Relaxed crystal structures

TlAuCl4 (C2/c), relaxed in optB86b-vdW:
{"group": "I2/c", "cell": {"a": 9.811, "b": 5.714, "c": 13.971, "beta": 122.5}, "sites": [["Tl", "4e", 0, 0.4856, 0.25], ["Au", "4a", 0, 0, 0], ["Cl", "8f", 0.1231, -0.0066, 0.1946], ["Cl", "8f", 0.1673, 0.3067, 0.0178]]}

CuGaCl4 (P-42c), relaxed in optB86b-vdW:
{"group": "P-42c", "cell": {"a": 5.294, "c": 10.249}, "sites": [["Cu", "2e", 0, 0, 0], ["Ga", "2b", 0.5, 0, 0.25], ["Cl", "8n", 0.2627, 0.2491, 0.1268]]}

ZrICl4 (C2), relaxed in optB86b-vdW:
{"group": "C2", "cell": {"a": 10.881, "b": 12.691, "c": 5.965, "beta": 107.56}, "sites": [["Zr", "2a", 0, 0.0976, 0], ["Zr", "2b", 0, 0.8966, 0.5], ["Cl", "4c", 0.1334, 0.0597, 0.4085], ["Cl", "4c", 0.865, 0.9352, 0.091], ["Cl", "4c", 0.1499, 0.2139, 0.9292], ["Cl", "4c", 0.1478, 0.7797, 0.4252], ["I", "4c", 0.0356, 0.4831, 0.2466]]}

ZrBrCl4 (C2), relaxed in optB86b-vdW:
{"group": "C2", "cell": {"a": 10.53, "b": 12.696, "c": 6.12, "beta": 109.16}, "sites": [["Zr", "2a", 0, 0.104, 0], ["Zr", "2b", 0, 0.9078, 0.5], ["Cl", "4c", 0.1394, 0.0679, 0.4088], ["Cl", "4c", 0.861, 0.9437, 0.0907], ["Cl", "4c", 0.1535, 0.2209, 0.9323], ["Cl", "4c", 0.1532, 0.7903, 0.4331], ["Br", "4c", 0.0322, 0.4997, 0.2005]]}

ZrICl4 (C2/c), relaxed in optB86b-vdW:
{"group": "C2/c", "cell": {"a": 10.919, "b": 12.624, "c": 5.852, "beta": 111.76}, "sites": [["Zr", "4e", 0, 0.1022, 0.25], ["I", "4e", 0, 0.5304, 0.25], ["Cl", "8f", 0.1397, 0.0611, 0.6816], ["Cl", "8f", 0.1464, 0.2208, 0.1812]]}

ZrBrCl4 (P-1), relaxed in optB86b-vdW:
{"group": "P-1", "cell": {"a": 6.801, "b": 8.332, "c": 6.305, "alpha": 99.03, "beta": 90.48, "gamma": 87.12}, "sites": [["Zr", "2i", 0.9117, 0.1292, 0.2755], ["Cl", "2i", 0.0988, 0.1682, 0.6203], ["Cl", "2i", 0.7667, 1.003, 0.923], ["Cl", "2i", 0.9909, 0.3825, 0.2026], ["Cl", "2i", 0.5914, 0.1895, 0.4135], ["Br", "2i", 0.4721, 0.5871, 0.1627]]}

GeBrCl4 (P-3), relaxed in optB86b-vdW:
{"group": "P-3", "cell": {"a": 9.131, "c": 5.928}, "sites": [["Ge", "2d", "1/3", "2/3", 0.8736], ["Cl", "2d", "1/3", "2/3", 0.233], ["Cl", "6g", 0.3293, 0.4441, 0.7541], ["Br", "2c", 0, 0, 0.1947]]}

GeICl4 (P-1), relaxed in optB86b-vdW:
{"group": "P-1", "cell": {"a": 10.353, "b": 6.306, "c": 6.272, "alpha": 89.08, "beta": 96.19, "gamma": 109.33}, "sites": [["Ge", "2i", 0.6893, 0.4412, 0.3566], ["Cl", "2i", 0.6762, 0.3196, 0.6751], ["Cl", "2i", 0.5071, 0.2538, 0.1594], ["Cl", "2i", 0.866, 0.4033, 0.2387], ["Cl", "2i", 0.7045, 0.79, 0.3592], ["I", "2i", 0.0904, 1.055, 0.1794]]}

HgHfCl4 (C2/c), relaxed in optB86b-vdW:
{"group": "C2/c", "cell": {"a": 10.194, "b": 12.894, "c": 6.097, "beta": 112.16}, "sites": [["Hf", "4e", 0, 0.0943, 0.25], ["Hg", "4e", 0, 0.5601, 0.25], ["Cl", "8f", 0.1468, 0.0604, 0.6713], ["Cl", "8f", 0.1566, 0.2104, 0.19]]}

GeBrCl4 (P-3), relaxed in r2SCAN+rVV10:
{"group": "P-3", "cell": {"a": 9.219, "c": 5.935}, "sites": [["Ge", "2d", "1/3", "2/3", 0.958], ["Cl", "2d", "1/3", "2/3", 0.314], ["Cl", "6g", 0.2972, 0.4344, 0.8391], ["Br", "2c", 0, 0, 0.1924]]}

HfBrCl4 (P-1), relaxed in optB86b-vdW:
{"group": "P-1", "cell": {"a": 6.797, "b": 8.317, "c": 6.264, "alpha": 98.94, "beta": 90.52, "gamma": 87.29}, "sites": [["Hf", "2i", 0.913, 0.127, 0.2749], ["Cl", "2i", 0.0988, 0.1677, 0.6192], ["Cl", "2i", 0.7683, 1.003, 0.9227], ["Cl", "2i", 0.9899, 0.3794, 0.2007], ["Cl", "2i", 0.595, 0.1871, 0.4125], ["Br", "2i", 0.4714, 0.5871, 0.1634]]}

CuAlCl4 (P-42c), relaxed in optB86b-vdW:
{"group": "P-42c", "cell": {"a": 5.304, "c": 10.082}, "sites": [["Cu", "2e", 0, 0, 0], ["Al", "2b", 0.5, 0, 0.25], ["Cl", "8n", 0.2681, 0.2451, 0.1287]]}
